Relaxed point defects in Ca2CuAlO4 (P4/mmm)

Each is one defect in a periodic cell, named by the atoms that it adds and removes. Nearby atoms may have rearranged, and its site needn't be the most stable one. Unless it was free, the lattice is the bulk crystal's, which may come from another functional.

O in place of one Cu atom (Al8Ca16Cu7O33, charge -2, atomic moments summing to 0.9 μB), relaxed in r2SCAN:
64
Lattice="-7.2474 -7.2474 0 7.2474 -7.2474 0 0 -7.2474 7.6782" pbc="T T T"
Cu 1.889 -9.014 0.002
Cu 5.314 -8.982 0.009
Cu -5.479 -8.934 0.004
O -3.64 -8.118 0.005
Cu 1.817 -5.436 0.001
Cu -1.81 -5.33 -0.001
O -1.791 -12.667 1.788
O -1.58 -9.144 1.78
O 1.881 -9.066 1.799
O -5.725 -8.961 1.799
O 5.335 -8.973 1.812
O 1.867 -5.448 1.778
O -1.932 -5.341 1.78
O 1.762 -12.59 1.931
Ca -3.8 -7.07 2.028
Ca -0.06 -14.393 2.22
Ca -3.6 -10.926 2.175
Ca 0.059 -10.892 2.21
Ca 3.526 -10.832 2.222
Ca 0.042 -7.271 2.183
Ca -0.087 -3.508 2.181
Ca 3.618 -7.257 2.291
O -3.648 -8.925 3.621
O -5.367 -10.815 3.735
Al -5.465 -9.015 3.685
Al -1.831 -9.02 3.671
Al -1.842 -5.399 3.727
O -0.039 -5.306 3.713
O -3.637 -12.714 3.806
Al 1.782 -12.637 3.828
O -1.935 -10.828 3.848
O 5.314 -10.827 3.812
O -0.024 -9.11 3.823
O -1.739 -7.21 3.776
O 1.698 -7.218 3.801
O -0.023 -16.354 3.864
O -1.742 -14.455 3.921
O 1.705 -14.465 3.869
O 3.61 -12.715 3.893
Al -5.465 -12.638 3.854
O -0.041 -12.555 3.948
Al -1.833 -16.266 3.994
Al -1.842 -12.645 3.96
O 1.878 -10.815 3.954
Al 1.781 -9.014 3.994
O 3.598 -8.926 4.045
Ca 3.623 -14.516 5.389
Ca 0.058 -18.144 5.469
Ca 0.052 -14.517 5.493
Ca 3.659 -10.91 5.499
Ca -3.709 -10.823 5.46
Ca -0.079 -10.756 5.5
Ca -0.049 -7.147 5.466
Ca -3.808 -14.327 5.65
O -5.509 -12.599 5.748
O -1.604 -16.405 5.895
O 1.88 -16.304 5.884
O 1.821 -12.701 5.901
O 5.472 -12.656 5.883
O -1.928 -12.569 5.898
O -1.935 -8.998 5.884
O 1.535 -8.955 5.88
Cu -1.888 -16.188 7.675
Cu 5.417 -12.677 7.675

O in place of one Al atom (Al7Ca16Cu8O33, charge -1), loosely relaxed in r2SCAN:
64
Lattice="-7.2474 -7.2474 0 7.2474 -7.2474 0 0 -7.2474 7.6782" pbc="T T T"
Cu 5.449 -9.04 0.044
Cu -1.862 -12.644 0.082
Cu 1.77 -9.063 0.064
Cu 1.882 -5.381 0.243
O 2.169 -13.043 1.475
O -5.367 -9.143 1.666
O -1.896 -9.003 1.743
O -1.733 -5.519 1.727
O 5.587 -8.973 1.798
O 1.666 -8.892 1.833
O -2.115 -12.597 1.856
O 1.9 -5.525 2.006
Ca 3.583 -11.231 2.125
Ca -0.237 -10.603 2.059
Ca 0.344 -14.584 2.165
Ca -0.023 -7.228 2.241
Ca 3.603 -7.224 2.215
Ca 0.092 -3.611 2.22
Ca -3.661 -10.791 2.254
Ca -3.665 -7.297 2.341
O -0.018 -12.571 3.194
O 1.685 -10.931 3.36
O 5.478 -10.88 3.733
O 3.597 -9.141 3.697
Al 5.448 -9.077 3.678
Al -1.777 -5.443 3.727
O -1.752 -14.484 3.817
Al -1.845 -12.661 3.8
O 3.724 -12.663 3.826
O -5.396 -10.868 3.833
Al 1.78 -9.036 3.827
O -0.003 -5.444 3.796
O 0.009 -16.379 3.856
O 1.753 -14.603 3.944
Al -5.426 -12.688 3.91
O -1.809 -10.857 3.885
O -0.02 -9.075 3.9
O -1.783 -7.259 3.923
O 1.049 -12.053 4.037
O -3.62 -9.071 3.99
O 1.822 -7.264 3.982
Al 1.813 -16.352 4.081
O -3.607 -12.719 4.091
Al -1.825 -9.05 4.087
Ca -3.559 -14.642 5.441
Ca 0.036 -14.537 5.435
Ca 3.438 -14.192 5.409
Ca 3.644 -10.976 5.379
Ca -0.098 -18.141 5.479
Ca -3.645 -10.887 5.538
Ca -0.041 -7.137 5.506
Ca 0.022 -10.819 5.69
O -1.871 -16.335 5.842
O -1.447 -12.698 5.804
O -5.665 -12.556 5.781
O 1.903 -9.296 5.753
O 1.725 -16.455 5.971
O 5.5 -12.629 5.976
O -1.753 -9.143 5.954
O 1.96 -12.511 6.2
Cu -5.29 -12.836 7.467
Cu -1.896 -16.271 7.63
Cu -1.638 -12.748 7.606
Cu 1.903 -9.173 7.558

O in place of one Al atom (Al7Ca16Cu8O33, charge -3), loosely relaxed in r2SCAN:
64
Lattice="-7.2474 -7.2474 0 7.2474 -7.2474 0 0 -7.2474 7.6782" pbc="T T T"
Cu 1.77 -9.017 0.025
Cu -1.798 -5.427 0.01
Cu 1.762 -1.849 0.024
Cu -1.85 -9.175 0.054
Cu 5.395 -8.946 0.06
Cu 5.285 -5.44 0.14
O -3.664 -5.409 0.22
Cu 1.895 -5.433 0.235
O 1.434 -12.688 1.652
O -1.357 -5.438 1.73
O -1.708 -9.198 1.842
O -5.529 -9.116 1.806
O 1.734 -8.999 1.808
O 5.524 -8.918 1.849
O -2.053 -12.688 1.944
O 1.949 -5.437 2.017
Ca 3.293 -11.011 2.215
Ca 0.051 -7.319 2.243
Ca -3.988 -7.099 2.207
Ca -3.649 -10.871 2.307
Ca 3.601 -7.244 2.316
Ca 0.045 -3.553 2.252
Ca -0.021 -14.407 2.378
Ca -0.006 -10.961 2.375
Al -1.774 -5.437 3.538
O 3.723 -12.697 3.638
O 5.413 -10.879 3.745
Al 5.394 -9.075 3.845
O -3.654 -9.034 3.797
Al -1.852 -9.043 3.823
O 3.591 -9.045 3.818
O -1.791 -7.239 3.753
O 1.753 -14.578 3.854
O -0.135 -12.672 3.867
O -5.431 -10.868 3.932
O 1.778 -10.79 3.85
O 1.772 -7.25 3.932
O -0.028 -5.412 3.874
O -0.047 -16.355 3.98
Al 1.778 -16.331 3.963
O -1.876 -14.516 3.989
Al -5.472 -12.682 3.984
Al -1.896 -12.682 3.997
O -1.912 -10.85 3.971
O -0.048 -9.049 3.975
Al 1.776 -9.036 3.959
O -3.674 -12.702 4.208
Ca 3.536 -14.314 5.328
Ca 3.532 -11.065 5.33
Ca 0.189 -14.318 5.427
Ca 0.192 -11.036 5.424
Ca -0.189 -18.177 5.505
Ca -0.184 -7.198 5.5
Ca -3.618 -14.62 5.6
Ca -3.611 -10.751 5.601
O -2.007 -16.485 5.947
O 1.87 -16.299 5.926
O -5.793 -12.683 5.871
O -1.594 -12.668 5.935
O 1.859 -9.067 5.925
O 5.353 -12.686 6.028
O -2.005 -8.892 5.951
O 1.859 -12.682 6.161
Cu 1.733 -19.926 7.612

O in place of one Al atom (Al7Ca16Cu8O33, charge -5), loosely relaxed in r2SCAN:
64
Lattice="-7.2474 -7.2474 0 7.2474 -7.2474 0 0 -7.2474 7.6782" pbc="T T T"
Cu 5.339 -8.999 0.043
Cu 1.823 -8.857 0.014
Cu -1.681 -5.398 0.048
Cu 1.762 -1.941 0.037
Cu -1.757 -9.097 0.087
O -3.656 -6.59 0.13
Cu 5.24 -5.414 0.103
Cu -5.322 -5.809 0.226
Cu 1.819 -5.488 0.225
O 0.207 -12.569 0.618
O -5.487 -9.241 1.818
O 5.397 -9.044 1.831
O 1.814 -8.787 1.797
O -2.219 -12.678 1.923
O -1.696 -9.097 1.888
O -1.467 -5.372 1.857
O 1.815 -5.508 2.027
Ca -0.021 -14.314 2.214
Ca -0.004 -10.927 2.244
Ca -3.651 -7.235 2.233
Ca -3.671 -10.918 2.303
Ca 3.581 -10.784 2.32
Ca 0.065 -7.226 2.336
Ca 0.002 -3.598 2.284
Ca 3.571 -7.21 2.367
O 3.696 -12.655 3.63
O 1.777 -14.546 3.688
O -0.108 -12.645 3.707
O 1.796 -10.755 3.683
Al -1.795 -5.399 3.737
Al -5.467 -9.052 3.785
O -3.635 -9.048 3.822
O -1.794 -7.221 3.84
O -0.024 -16.333 3.929
O -1.823 -14.492 3.932
Al -1.859 -12.656 3.94
O -5.432 -10.84 3.878
O 5.424 -10.837 3.894
Al -1.82 -9.037 3.925
O 3.619 -9.009 3.935
Al -1.814 -16.287 4.031
O -1.869 -10.831 3.964
O -0.022 -9.006 4.041
O -0.02 -5.399 4.028
O -3.641 -12.679 4.096
Al -5.45 -12.647 4.119
Al 1.794 -9.028 4.078
O 1.777 -7.229 4.158
Ca 0.193 -14.305 5.323
Ca 3.472 -14.316 5.313
Ca 0.176 -11.09 5.361
Ca 3.478 -11.104 5.367
Ca -3.689 -10.777 5.567
Ca -0.187 -7.12 5.642
Ca -0.023 -18.129 5.653
Ca -3.532 -14.47 5.697
O 1.836 -16.214 5.902
O -1.602 -12.674 5.908
O 5.264 -12.697 5.945
O -5.483 -12.377 5.938
O 1.861 -9.33 5.943
O -1.998 -8.867 5.936
O -1.824 -16.329 5.966
O 1.83 -12.71 6.125

O in place of one Al atom (Al7Ca16Cu8O33, charge -4, atomic moments summing to 0.9 μB), loosely relaxed in r2SCAN:
64
Lattice="-7.2474 -7.2474 0 7.2474 -7.2474 0 0 -7.2474 7.6782" pbc="T T T"
Cu 1.83 -8.818 0.014
Cu -5.38 -5.78 0.009
Cu 1.762 -2.006 0.038
Cu -1.732 -9.098 0.081
Cu 5.33 -8.998 0.058
O -3.766 -6.576 0.13
Cu -1.634 -5.393 0.052
Cu 5.228 -5.41 0.096
Cu 1.82 -5.502 0.254
O 0.183 -12.66 0.55
O -5.46 -9.295 1.812
O 5.385 -9.03 1.85
O 1.832 -8.757 1.801
O -2.203 -12.67 1.924
O -1.708 -9.108 1.883
O -1.439 -5.399 1.86
O 1.816 -5.519 2.07
Ca -0.088 -14.36 2.236
Ca -3.59 -7.256 2.233
Ca -3.664 -10.929 2.309
Ca -0.03 -10.937 2.253
Ca 3.589 -10.748 2.325
Ca 0.074 -7.233 2.347
Ca 0.019 -3.624 2.284
Ca 3.572 -7.197 2.376
O 1.788 -14.539 3.607
O 3.697 -12.648 3.591
O -0.108 -12.656 3.702
O 1.789 -10.749 3.655
Al -5.459 -9.045 3.746
O -3.629 -9.05 3.821
O -1.798 -7.226 3.841
Al -1.792 -5.399 3.752
O -0.019 -16.311 3.88
O -1.829 -14.488 3.922
O -5.44 -10.838 3.914
O 5.435 -10.835 3.896
Al -1.814 -9.042 3.921
Al -1.813 -16.285 3.984
Al -1.859 -12.655 3.965
O -1.856 -10.833 3.98
O -0.019 -9.001 4.032
O 3.618 -9.01 3.955
O -3.646 -12.671 4.142
Al -5.449 -12.645 4.136
Al 1.793 -9.027 4.108
O -0.014 -5.404 4.088
O 1.783 -7.218 4.273
Ca 0.21 -14.315 5.32
Ca 3.447 -14.311 5.305
Ca 0.193 -11.109 5.364
Ca 3.458 -11.13 5.36
Ca -0.046 -18.045 5.615
Ca -3.665 -10.701 5.566
Ca -0.262 -7.162 5.647
Ca -3.457 -14.523 5.694
O 1.824 -16.153 5.895
O -1.588 -12.705 5.919
O 5.213 -12.711 5.93
O -2.002 -8.871 5.946
O -1.76 -16.293 5.958
O -5.465 -12.212 6.023
O 1.852 -9.394 5.95
O 1.826 -12.726 6.148

Ca in place of one O atom (Al8Ca17Cu8O31, charge +2), loosely relaxed in r2SCAN:
64
Lattice="-7.2474 -7.2474 0 7.2474 -7.2474 0 0 -7.2474 7.6782" pbc="T T T"
Cu -1.597 -12.685 0.064
Cu -1.973 -5.435 0.056
Cu 1.823 -5.437 0.096
O -5.614 -9.221 1.719
O 1.633 -8.899 1.717
O -1.182 -12.685 1.809
Ca 1.077 -12.684 1.802
O 5.384 -9.278 1.765
O -1.861 -8.84 1.766
O -1.708 -5.435 1.881
O 1.688 -5.435 1.864
Ca -0.266 -15.031 2.074
Ca -0.265 -10.337 2.073
Ca 3.818 -10.944 2.223
Ca -3.772 -10.758 2.206
Ca 3.476 -7.364 2.206
Ca -3.428 -7.174 2.223
Ca -0.019 -7.13 2.255
Ca -0.019 -3.741 2.256
O 1.704 -14.3 3.339
O 1.703 -11.066 3.339
O -3.574 -12.684 3.582
O -1.865 -14.534 3.729
Al -1.754 -12.684 3.718
O -1.865 -10.833 3.728
Al 1.779 -16.199 3.824
Al -5.391 -12.683 3.85
Al 1.778 -9.167 3.826
O 3.574 -9.198 3.803
O -3.673 -8.921 3.799
O -0.032 -16.289 3.909
O 3.618 -12.683 3.929
O -5.41 -10.813 3.871
O -0.032 -9.077 3.909
O 1.837 -7.306 3.871
Al -1.865 -16.352 3.972
Al 5.466 -12.682 4.025
O 5.481 -10.89 3.999
Al -1.865 -9.015 3.97
O -1.767 -7.228 3.999
O 0.033 -5.436 3.972
O 0.004 -12.683 4.2
Al 1.827 -12.683 4.256
Ca -3.617 -14.469 5.411
Ca -3.618 -10.896 5.409
Ca 0.136 -18.123 5.498
Ca 0.135 -7.242 5.498
Ca -0.181 -14.512 5.566
Ca 3.717 -14.506 5.62
Ca -0.182 -10.853 5.565
Ca 3.718 -10.859 5.622
O 1.785 -16.018 5.795
O -5.292 -12.682 5.752
O 1.784 -9.35 5.797
O -1.931 -16.208 5.878
O -1.998 -12.682 5.91
O -1.931 -9.158 5.877
O 2.016 -12.683 6.001
O 5.39 -12.682 5.992
Cu -4.564 -12.681 7.495
Cu 1.743 -16.168 7.6
Cu 1.74 -9.198 7.602
Cu -1.916 -16.172 7.66
Cu -1.916 -9.19 7.659

Ca in place of one O atom (Al8Ca17Cu8O31, charge +4), loosely relaxed in r2SCAN:
64
Lattice="-7.2474 -7.2474 0 7.2474 -7.2474 0 0 -7.2474 7.6782" pbc="T T T"
Cu 1.796 -5.434 0.012
Cu -1.547 -12.683 0.078
Cu -2.19 -5.436 0.186
Ca 1.265 -12.683 1.487
O -0.982 -12.683 1.831
O -5.543 -9.242 1.755
O 5.39 -9.247 1.775
O -1.858 -8.875 1.774
O 1.704 -8.875 1.756
O 1.561 -5.437 1.766
O -1.71 -5.436 1.906
Ca -0.227 -14.993 2.06
Ca -0.226 -10.373 2.061
Ca -3.663 -10.703 2.151
Ca 3.588 -7.417 2.15
Ca -0.032 -7.15 2.237
Ca -0.029 -3.723 2.238
Ca 3.836 -10.893 2.29
Ca -3.409 -7.227 2.289
O 1.641 -14.243 3.238
O 1.64 -11.124 3.235
O -3.516 -12.684 3.314
Al 1.912 -5.435 3.549
Al -1.71 -12.683 3.593
O -1.836 -14.543 3.781
O 3.598 -12.684 3.848
O -1.836 -10.823 3.782
O 3.595 -9.226 3.806
Al 1.803 -9.113 3.767
Al -5.445 -9.008 3.768
O -3.652 -8.893 3.806
Al -1.806 -16.377 3.935
O 0.021 -16.332 3.879
Al -1.806 -8.988 3.935
O 0.021 -9.034 3.88
Al 5.482 -12.684 4.001
O -5.32 -10.901 3.964
O 5.498 -10.906 3.952
O -1.749 -7.212 3.953
O 1.927 -7.218 3.963
O 0.105 -5.436 3.998
Al 1.739 -12.682 4.196
O -0.117 -12.683 4.497
Ca -3.572 -14.777 5.416
Ca -3.575 -10.59 5.417
Ca 0.076 -18.17 5.543
Ca 0.073 -7.195 5.545
Ca -0.079 -14.641 5.565
Ca 3.742 -14.426 5.625
Ca 3.738 -10.939 5.624
Ca -0.076 -10.725 5.564
O 1.86 -16.059 5.812
O 1.859 -9.305 5.812
O -1.83 -16.31 5.877
O 2.086 -12.683 5.94
O -1.83 -9.057 5.877
O 5.35 -12.681 5.986
O -2.819 -12.683 6.199
Cu -4.547 -12.681 6.829
O 0.935 -19.929 7.019
Cu 1.809 -16.154 7.628
Cu 1.808 -9.211 7.627
Cu -1.873 -16.211 7.663
Cu -1.873 -9.157 7.663

Ca in place of one O atom (Al8Ca17Cu8O31, charge +3, atomic moments summing to 0.6 μB), loosely relaxed in r2SCAN:
64
Lattice="-7.2474 -7.2474 0 7.2474 -7.2474 0 0 -7.2474 7.6782" pbc="T T T"
Cu -1.573 -12.679 0.072
Cu 1.792 -5.437 0.057
Cu -1.868 -5.433 0.158
Ca 1.195 -12.682 1.458
O -5.617 -9.239 1.718
O 1.631 -8.882 1.719
O -1.092 -12.683 1.807
O 5.388 -9.274 1.776
O -1.859 -8.846 1.776
O 1.719 -5.437 1.846
O -1.672 -5.436 1.951
Ca -0.283 -14.991 2.092
Ca -0.283 -10.376 2.092
Ca -3.796 -10.763 2.203
Ca 3.451 -7.357 2.203
Ca 3.851 -10.923 2.261
Ca -3.395 -7.196 2.26
Ca -0.003 -7.143 2.273
Ca -0.002 -3.728 2.274
O 1.673 -14.227 3.159
O 1.673 -11.139 3.159
O -1.897 -14.529 3.731
O -3.589 -12.684 3.653
Al -1.751 -12.683 3.688
O -1.897 -10.838 3.731
Al 1.764 -16.194 3.803
Al 1.763 -9.172 3.805
O 3.554 -9.219 3.804
O -3.693 -8.9 3.803
O -0.031 -16.261 3.912
Al -5.401 -12.683 3.868
O 3.61 -12.683 3.923
O -5.422 -10.821 3.901
O -0.032 -9.104 3.913
O 1.825 -7.298 3.902
Al -1.867 -16.351 3.966
Al 5.471 -12.682 4.029
O 5.49 -10.887 4.003
Al -1.867 -9.015 3.967
O -1.757 -7.231 4.004
O 0.047 -5.436 4.011
Al 1.763 -12.683 4.159
O -0.057 -12.684 4.314
Ca -3.63 -14.552 5.388
Ca -3.631 -10.814 5.387
Ca 0.102 -18.098 5.513
Ca 0.101 -7.267 5.512
Ca -0.196 -14.518 5.609
Ca 3.707 -14.474 5.63
Ca 3.706 -10.89 5.63
Ca -0.196 -10.848 5.609
O 1.781 -15.993 5.791
O 1.779 -9.375 5.792
O -1.932 -16.22 5.881
O 1.998 -12.683 5.949
O -1.932 -9.146 5.881
O -5.402 -12.684 5.953
O 5.374 -12.681 6.01
O -2.124 -12.683 6.058
Cu -4.157 -12.685 7.341
Cu 1.736 -16.15 7.6
Cu 1.732 -9.217 7.6
Cu -1.924 -16.189 7.669
Cu -1.922 -9.176 7.669

Ca in place of one O atom (Al8Ca17Cu8O31, charge +1, atomic moments summing to 0.3 μB), loosely relaxed in r2SCAN:
64
Lattice="-7.2474 -7.2474 0 7.2474 -7.2474 0 0 -7.2474 7.6782" pbc="T T T"
Cu -1.594 -12.684 0.066
Cu -1.979 -5.435 0.057
Cu 1.821 -5.438 0.086
Ca 1.055 -12.685 1.727
O -5.617 -9.262 1.735
O 1.63 -8.858 1.734
O -1.199 -12.684 1.82
O 5.395 -9.293 1.776
O -1.851 -8.826 1.776
O -1.701 -5.435 1.888
O 1.687 -5.436 1.863
Ca -0.259 -15.026 2.053
Ca -0.258 -10.341 2.053
Ca 3.818 -10.947 2.215
Ca -3.776 -10.76 2.205
Ca 3.472 -7.362 2.206
Ca -3.429 -7.171 2.214
Ca -0.017 -7.131 2.266
Ca -0.017 -3.74 2.266
O 1.7 -14.294 3.307
O 1.7 -11.072 3.307
O -3.575 -12.684 3.575
O -1.869 -14.535 3.727
Al -1.755 -12.684 3.709
O -1.869 -10.832 3.726
Al 1.777 -16.195 3.818
Al 1.776 -9.171 3.821
O 3.573 -9.204 3.797
O -3.674 -8.915 3.795
O -0.031 -16.284 3.916
Al -5.389 -12.684 3.861
O 3.619 -12.683 3.925
O -5.408 -10.812 3.883
O -0.031 -9.082 3.916
O 1.84 -7.308 3.885
Al -1.864 -16.352 3.968
Al 5.468 -12.683 4.033
O 5.485 -10.89 4.009
Al -1.864 -9.015 3.967
O -1.763 -7.228 4.009
O 0.036 -5.436 3.978
O 0 -12.683 4.205
Al 1.821 -12.683 4.231
Ca -3.623 -14.465 5.429
Ca -3.623 -10.9 5.427
Ca 0.149 -18.126 5.53
Ca 0.148 -7.239 5.531
Ca -0.184 -14.51 5.568
Ca 3.721 -14.504 5.632
Ca -0.185 -10.855 5.567
Ca 3.722 -10.861 5.633
O -5.281 -12.683 5.743
O 1.788 -15.991 5.788
O 1.787 -9.377 5.79
O -1.94 -16.193 5.875
O -1.996 -12.682 5.905
O -1.941 -9.173 5.874
O 2.013 -12.683 5.985
O 5.38 -12.682 5.989
Cu -4.544 -12.675 7.5
Cu 1.744 -16.153 7.606
Cu 1.74 -9.213 7.607
Cu -1.916 -16.167 7.664
Cu -1.916 -9.196 7.663

Ca in place of one Cu atom (Al8Ca17Cu7O32, charge +1), loosely relaxed in r2SCAN:
64
Lattice="-7.2474 -7.2474 0 7.2474 -7.2474 0 0 -7.2474 7.6782" pbc="T T T"
Cu -1.741 -12.682 0.001
Cu 1.849 -9.219 0.002
Cu -5.429 -8.972 0.001
Cu -1.808 -9.046 0.001
Cu 1.793 -5.45 0.002
Cu -1.855 -1.856 0.001
O -1.755 -12.695 1.79
O 1.837 -9.201 1.782
O 5.423 -9.089 1.802
O -5.444 -8.981 1.79
O -1.785 -9.034 1.794
O 1.847 -5.45 1.77
O -2.006 -5.411 1.771
O 1.765 -12.73 1.939
Ca -3.637 -10.885 2.146
Ca 0.01 -14.483 2.235
Ca -0.011 -7.273 2.193
Ca 3.624 -7.265 2.179
Ca -0.027 -3.604 2.182
Ca -0.004 -10.877 2.268
Ca -3.629 -7.254 2.279
Ca 3.668 -10.823 2.369
O 1.806 -7.271 3.745
O -0.029 -5.438 3.709
O -0.003 -16.311 3.841
O -1.817 -14.498 3.833
O -3.626 -12.687 3.774
Al -1.824 -12.689 3.792
O -5.441 -10.871 3.752
O -1.815 -10.871 3.801
Al -5.443 -9.068 3.802
O -3.624 -9.061 3.804
Al -1.806 -9.054 3.808
O -0.003 -9.065 3.845
O -1.817 -7.249 3.843
Al 1.797 -5.447 3.786
Al -1.806 -16.302 3.869
O 1.808 -14.519 3.94
O -0.028 -12.686 3.923
Al 1.798 -12.694 3.895
Al 5.423 -12.689 3.886
O 1.807 -10.87 3.929
O 5.434 -10.872 3.875
Al 1.804 -9.068 3.883
O 3.622 -9.059 3.872
O 3.62 -12.686 3.95
Ca -3.573 -10.819 5.315
Ca -0.002 -18.128 5.411
Ca -3.624 -14.505 5.402
Ca 0.012 -7.236 5.446
Ca -0.012 -14.501 5.487
Ca 3.63 -14.523 5.499
Ca -0.023 -10.868 5.498
Ca 3.62 -10.87 5.533
O -5.524 -12.729 5.747
O 1.835 -16.455 5.9
O -1.815 -16.287 5.885
O -1.942 -12.663 5.893
O 1.754 -12.69 5.912
O 5.525 -12.694 5.889
O -1.849 -9.084 5.877
O 1.801 -8.982 5.891
Cu -1.947 -12.658 7.672
Ca -4.886 -12.222 7.677

Ca in place of one Al atom (Al7Ca17Cu8O32, charge -1), relaxed in r2SCAN:
64
Lattice="-7.2474 -7.2474 0 7.2474 -7.2474 0 0 -7.2474 7.6782" pbc="T T T"
Cu -1.81 -9.064 0.001
Cu 5.434 -9.059 0
Cu 1.78 -5.441 0.127
O 1.873 -12.681 1.623
O -1.937 -12.685 1.776
O -5.426 -9.202 1.771
O -1.8 -9.066 1.791
O 5.443 -9.057 1.791
O 1.822 -8.939 1.773
O -1.696 -5.442 1.78
O 1.837 -5.44 1.891
Ca -0.016 -14.51 2.228
Ca -3.632 -10.886 2.192
Ca -0.014 -10.859 2.232
Ca 3.624 -10.865 2.228
Ca -3.616 -7.258 2.226
Ca 0.008 -7.249 2.192
Ca 3.612 -7.241 2.193
Ca 0.008 -3.633 2.19
O -0.014 -16.333 3.833
O 1.82 -14.702 3.805
O -1.849 -14.512 3.839
Al -1.91 -12.686 3.84
O -0.204 -12.694 3.803
O -5.442 -10.902 3.847
O -1.836 -10.86 3.843
O 5.473 -10.859 3.831
O 1.806 -10.67 3.822
Al -5.435 -9.16 3.834
O -3.609 -9.1 3.838
Al -1.811 -9.063 3.83
Al 5.436 -9.062 3.823
O -0.014 -9.025 3.838
Al 1.812 -8.965 3.846
O 3.638 -9.038 3.841
O -1.788 -7.265 3.834
O 1.818 -7.223 3.843
Al -1.714 -5.438 3.824
O 0.028 -5.445 3.83
Al 1.812 -5.439 3.843
O -3.651 -12.68 3.855
Ca 1.812 -12.687 3.86
O 3.828 -12.679 3.855
Ca -0.017 -14.514 5.444
Ca 3.648 -14.523 5.44
Ca -0.016 -10.86 5.445
Ca 3.656 -10.852 5.441
Ca 0.005 -18.127 5.481
Ca -3.624 -14.495 5.485
Ca -3.626 -10.875 5.484
Ca 0.005 -7.24 5.484
O -5.46 -12.686 5.795
O 1.803 -16.402 5.889
O -1.817 -16.313 5.889
O -1.916 -12.688 5.895
O 5.547 -12.682 5.898
O -1.824 -9.058 5.889
O 1.801 -8.955 5.891
O 1.738 -12.687 6.064
Cu -5.412 -12.684 7.559
Cu 1.813 -16.3 7.671
Cu -1.809 -12.687 7.677
Cu 5.432 -12.685 7.676
Cu 1.812 -9.072 7.671

Cu in place of one O atom (Al8Ca16Cu9O31, charge +1), loosely relaxed in r2SCAN:
64
Lattice="-7.2474 -7.2474 0 7.2474 -7.2474 0 0 -7.2474 7.6782" pbc="T T T"
Cu 1.819 -9.074 0.013
Cu -5.428 -9.043 0.014
Cu 1.729 -5.435 0.031
O -2.006 -12.676 1.747
Cu 1.299 -12.679 1.801
O 5.432 -9.16 1.782
O -5.465 -9.065 1.813
O 1.78 -9.053 1.812
O -1.82 -8.96 1.781
O -1.819 -5.433 1.788
O 1.806 -5.435 1.812
Ca -0.124 -14.811 2.147
Ca -0.128 -10.554 2.146
Ca -3.678 -10.868 2.185
Ca 3.691 -10.852 2.219
Ca -3.558 -7.268 2.219
Ca -0.026 -7.183 2.228
Ca 3.572 -7.249 2.184
Ca -0.024 -3.688 2.228
O 0.099 -12.683 3.406
Al -1.771 -12.682 3.647
O -1.764 -14.499 3.796
Al -5.415 -12.683 3.835
O -3.585 -12.682 3.817
O -5.426 -10.872 3.819
O -1.762 -10.865 3.801
O -3.621 -9.067 3.843
O 3.626 -9.052 3.84
O 1.824 -7.247 3.816
O -0.007 -5.436 3.847
Al -1.821 -16.323 3.908
O -0.007 -16.35 3.876
Al 1.814 -16.312 3.859
O 1.8 -14.484 3.878
O 3.589 -12.681 3.89
Al 5.419 -12.682 3.938
O 1.797 -10.881 3.877
O 5.415 -10.878 3.893
Al 1.813 -9.054 3.854
Al -1.821 -9.04 3.911
O -0.008 -9.013 3.875
O -1.835 -7.238 3.891
Al 1.816 -12.682 4.143
Ca -3.59 -14.449 5.427
Ca -3.59 -10.916 5.429
Ca 0.061 -18.153 5.494
Ca 3.645 -14.574 5.523
Ca -0.05 -14.55 5.512
Ca -0.046 -10.814 5.513
Ca 3.642 -10.788 5.52
Ca 0.062 -7.21 5.494
O -5.394 -12.682 5.756
O -1.657 -12.683 5.836
O -1.852 -16.265 5.872
O 1.819 -16.321 5.894
O 1.603 -12.684 5.921
O 5.464 -12.682 5.88
O -1.849 -9.1 5.874
O 1.82 -9.042 5.894
Cu -5.072 -12.679 7.526
Cu -1.832 -12.682 7.648
Cu -1.847 -16.246 7.664
Cu 5.39 -12.679 7.66
Cu -1.845 -9.121 7.666

Cu in place of one O atom (Al8Ca16Cu9O31, charge +3), loosely relaxed in r2SCAN:
64
Lattice="-7.2474 -7.2474 0 7.2474 -7.2474 0 0 -7.2474 7.6782" pbc="T T T"
Cu 1.87 -9.084 0.024
Cu 5.418 -9.069 0.034
Cu -5.375 -9.032 0.024
Cu -1.83 -9.045 0.033
Cu -1.942 -5.439 0.307
Cu 0.961 -12.683 0.661
O -2.177 -12.68 1.724
O 1.753 -5.433 1.74
O -5.407 -9.085 1.822
O -1.81 -9.063 1.842
O 5.438 -9.052 1.842
O 1.841 -9.032 1.822
O -1.534 -5.436 2.003
Ca -3.741 -10.816 2.087
Ca 3.507 -7.3 2.087
Ca 0.018 -14.822 2.198
Ca 0.016 -10.542 2.199
Ca 3.682 -10.759 2.262
Ca -3.568 -7.359 2.264
Ca -0.038 -7.235 2.271
Ca -0.038 -3.634 2.271
O 0.693 -12.682 2.462
Al -1.971 -12.682 3.479
O 3.57 -12.681 3.648
Al 1.79 -5.434 3.624
O -3.58 -9.157 3.83
O 3.668 -8.961 3.829
O 0.016 -16.375 3.914
Al 1.832 -16.354 3.934
Al -1.775 -16.287 3.918
O 1.79 -14.52 3.923
O -1.545 -14.327 3.936
O -3.673 -12.681 3.875
Al 1.82 -12.681 3.915
Al 5.415 -12.682 3.889
O -1.544 -11.038 3.938
O -5.431 -10.916 3.889
O 5.389 -10.854 3.91
O 1.79 -10.843 3.922
Al -1.775 -9.078 3.918
O 0.016 -8.988 3.913
Al 1.832 -9.009 3.931
O -1.86 -7.264 3.911
O 1.818 -7.2 3.888
O 0.021 -5.435 4.014
Ca -3.556 -14.554 5.424
Ca -3.554 -10.811 5.426
Ca 3.666 -14.549 5.513
Ca 3.666 -10.815 5.511
Ca -0.003 -18.177 5.552
Ca 0.07 -14.688 5.628
Ca 0.071 -10.675 5.628
Ca -0.003 -7.187 5.552
O 1.388 -12.682 5.784
O -1.835 -16.257 5.907
O 1.867 -16.347 5.91
O 5.21 -12.682 5.852
O -1.833 -9.106 5.907
O 1.867 -9.017 5.91
O -2.507 -12.685 6.338
O -5.949 -12.683 6.59
Cu -4.21 -12.688 7.255
Cu 1.595 -12.682 7.605
Cu 5.297 -12.681 7.636
